Relaxed surfaces of Sc4V6C9 (C2/m)

Miller indices refer to the conventional cell with roughly a = 15.9 Å, b = 3.0 Å, c = 8.7 Å, beta = 106.3°. A slab's termination, or an adsorbate's site, needn't be the most stable one. Unless it was free, the lattice is the bulk crystal's, which may come from another functional.

A (001) slab (18 C, 8 Sc and 12 V atoms), relaxed in r2SCAN:
38
Lattice="3.0194 0 0 -1.5097 7.9668 0 0 0 30.9531" pbc="T T F"
Sc 1.51 4.33 7.429
C 0 5.761 7.873
V 1.51 7.077 8.594
C 1.51 0.474 8.834
V 0 1.798 9.402
C 1.51 3.229 9.46
Sc 0 4.811 10.02
C 1.51 6.497 10.404
V 0 7.863 10.916
C 0 1.325 11.274
V 1.51 2.753 11.739
C 0 4.083 12.152
Sc 1.51 5.732 12.544
C 0 7.371 12.965
V 0 0.8 13.151
C 1.51 2.167 13.712
V 0 3.543 14.181
C 1.51 4.934 14.692
Sc 0 6.453 15.102
Sc 1.51 1.514 15.851
C 0 3.033 16.261
V 1.51 4.424 16.772
C 0 5.8 17.241
V 1.51 7.167 17.802
C 1.51 0.596 17.988
Sc 0 2.235 18.409
C 1.51 3.884 18.801
V 0 5.214 19.214
C 1.51 6.641 19.679
V 1.51 0.104 20.037
C 0 1.47 20.55
Sc 1.51 3.156 20.933
C 0 4.738 21.494
V 1.51 6.169 21.551
C 0 7.493 22.119
V 0 0.889 22.359
C 1.51 2.206 23.081
Sc 0 3.636 23.524

A (510) slab (45 C, 20 Sc and 30 V atoms), relaxed in r2SCAN:
95
Lattice="8.8077 0 0 2.4286 10.7028 0 0 0 23.7662" pbc="T T F"
Sc 2.555 8.625 7.347
C 4.654 4.592 7.404
C 0.194 0.097 7.531
Sc 4.495 2.176 7.479
C 6.849 2.33 7.481
Sc 2.284 4.303 7.487
Sc 9.098 10.684 7.544
C 2.201 2.092 7.587
C 8.862 4.388 7.575
C 9.016 8.387 7.647
C 4.776 8.577 7.586
C 6.793 10.61 7.58
V 6.853 4.272 7.742
V 4.925 6.497 7.735
C 6.836 6.486 7.677
V 2.277 0.045 7.832
V 8.942 2.17 7.765
V 6.797 8.667 7.819
V 8.718 6.459 7.858
C 4.661 6.581 9.622
C 2.308 0.021 9.747
C 4.39 2.066 9.744
C 8.967 2.206 9.672
C 2.242 4.25 9.74
Sc 4.5 4.29 9.701
C 6.815 4.369 9.655
Sc 2.329 6.434 9.744
Sc 2.471 10.681 9.736
V 4.424 0.042 9.799
Sc 6.644 2.102 9.764
V 2.326 2.161 9.796
V 8.981 4.322 9.798
V 6.809 6.439 9.834
C 8.888 6.443 9.781
V 4.867 8.638 9.776
C 6.823 8.599 9.782
V 8.776 8.576 9.82
C 8.998 10.568 9.809
V 2.462 0.058 11.844
C 8.975 4.332 11.823
C 6.825 6.506 11.83
V 8.913 6.457 11.85
C 4.626 8.713 11.763
C 4.404 0 11.883
C 2.335 2.137 11.867
V 4.421 2.115 11.898
Sc 8.903 2.158 11.864
V 2.324 4.245 11.916
C 4.412 4.196 11.936
Sc 6.686 4.254 11.897
C 2.261 6.37 11.944
Sc 4.55 6.449 11.869
Sc 2.334 8.545 11.902
V 6.815 8.588 11.868
C 8.902 8.566 11.899
V 8.774 10.644 11.922
C 6.61 1.99 12.003
V 2.46 2.127 13.946
V 4.427 4.264 13.933
Sc 8.765 0.022 14.03
C 2.238 0.135 13.957
C 4.413 2.104 13.984
V 6.369 2.065 13.99
C 2.349 4.26 13.985
Sc 8.908 4.269 14.022
V 2.255 6.381 13.968
C 8.995 6.453 14.026
V 8.911 8.542 13.97
Sc 4.593 8.6 14.003
C 6.847 8.636 14.022
V 6.812 10.661 13.968
C 8.929 10.682 14.019
C 6.575 4.122 14.144
C 4.422 6.334 14.111
Sc 6.737 6.413 14.065
C 2.27 8.497 14.094
V 4.439 2.035 15.948
V 2.518 4.243 15.908
V 8.96 10.657 15.935
V 6.312 4.206 16.031
V 4.384 6.431 16.024
V 2.294 8.533 16.001
C 2.22 2.316 16.119
C 4.4 4.217 16.089
Sc 2.139 0.019 16.223
C 4.443 0.093 16.187
C 6.46 2.126 16.18
C 2.374 6.315 16.191
C 9.035 8.611 16.179
C 11.042 10.605 16.235
Sc 8.952 6.4 16.279
C 4.387 8.373 16.285
Sc 6.741 8.526 16.287
Sc 8.681 2.077 16.419
C 6.582 6.11 16.362

A (10-2) slab (45 C, 20 Sc and 30 V atoms), relaxed in r2SCAN:
95
Lattice="3.0194 0 0 0 30.3639 0 0 0 24.2541" pbc="T T F"
Sc 0 9.063 7.588
C 1.51 10.606 7.628
Sc 0 17.963 7.641
C 1.51 19.724 7.618
C 1.51 1.302 7.697
Sc 0 27.097 7.7
C 1.51 28.867 7.676
V 0 30.216 7.656
C 1.51 4.13 7.801
Sc 0 5.659 7.758
C 1.51 13.455 7.79
C 1.51 16.287 7.752
C 1.51 22.584 7.812
C 1.51 25.434 7.761
V 0 12.054 7.926
V 0 21.07 7.886
V 0 24.055 7.935
V 0 2.703 7.995
V 0 14.9 7.982
C 0 12.01 9.822
C 0 21.151 9.839
V 1.51 22.577 9.755
C 0 2.782 9.895
C 0 8.614 9.892
Sc 1.51 10.282 9.945
V 1.51 13.462 9.937
C 0 14.93 9.897
V 1.51 16.44 9.907
C 0 17.812 9.933
Sc 1.51 19.444 9.925
C 0 24.036 9.863
Sc 1.51 1.161 9.993
V 1.51 4.343 10.027
C 0 5.76 9.995
V 1.51 25.522 9.954
C 0 26.962 9.987
Sc 1.51 28.517 9.988
V 1.51 7.238 10.164
V 0 14.967 11.818
C 1.51 13.545 12.013
C 1.51 16.402 12.009
C 1.51 4.348 12.057
V 0 5.769 12.096
C 1.51 7.262 12.127
Sc 0 11.867 12.087
V 0 17.835 12.097
Sc 0 24.006 12.095
C 1.51 25.575 12.062
C 1.51 0.98 12.242
Sc 0 2.657 12.167
V 0 8.755 12.158
C 1.51 10.176 12.197
C 1.51 19.313 12.192
Sc 0 20.883 12.159
V 0 27.054 12.157
C 1.51 28.486 12.246
V 0 29.921 12.437
V 1.51 7.286 14.09
V 1.51 10.181 14.227
V 1.51 1.063 14.317
Sc 1.51 4.243 14.309
C 0 8.764 14.259
Sc 1.51 13.363 14.261
Sc 1.51 16.371 14.266
C 0 17.926 14.267
V 1.51 19.366 14.3
Sc 1.51 25.445 14.329
C 0 27.077 14.322
V 1.51 28.448 14.347
C 0 2.515 14.432
C 0 5.91 14.362
C 0 11.742 14.359
C 0 20.852 14.391
C 0 23.737 14.415
C 0 29.958 14.357
V 1.51 22.311 14.499
V 0 2.47 16.328
V 0 11.821 16.26
V 0 20.833 16.319
V 0 29.988 16.272
C 1.51 22.305 16.442
V 0 23.819 16.368
C 1.51 1.07 16.464
Sc 0 8.865 16.496
C 1.51 10.394 16.453
C 1.51 19.455 16.493
C 1.51 28.602 16.502
C 1.51 3.919 16.626
C 1.51 13.222 16.557
V 0 14.672 16.599
C 1.51 16.021 16.578
Sc 0 17.791 16.554
C 1.51 25.164 16.636
Sc 0 26.925 16.613
Sc 0 5.461 16.666
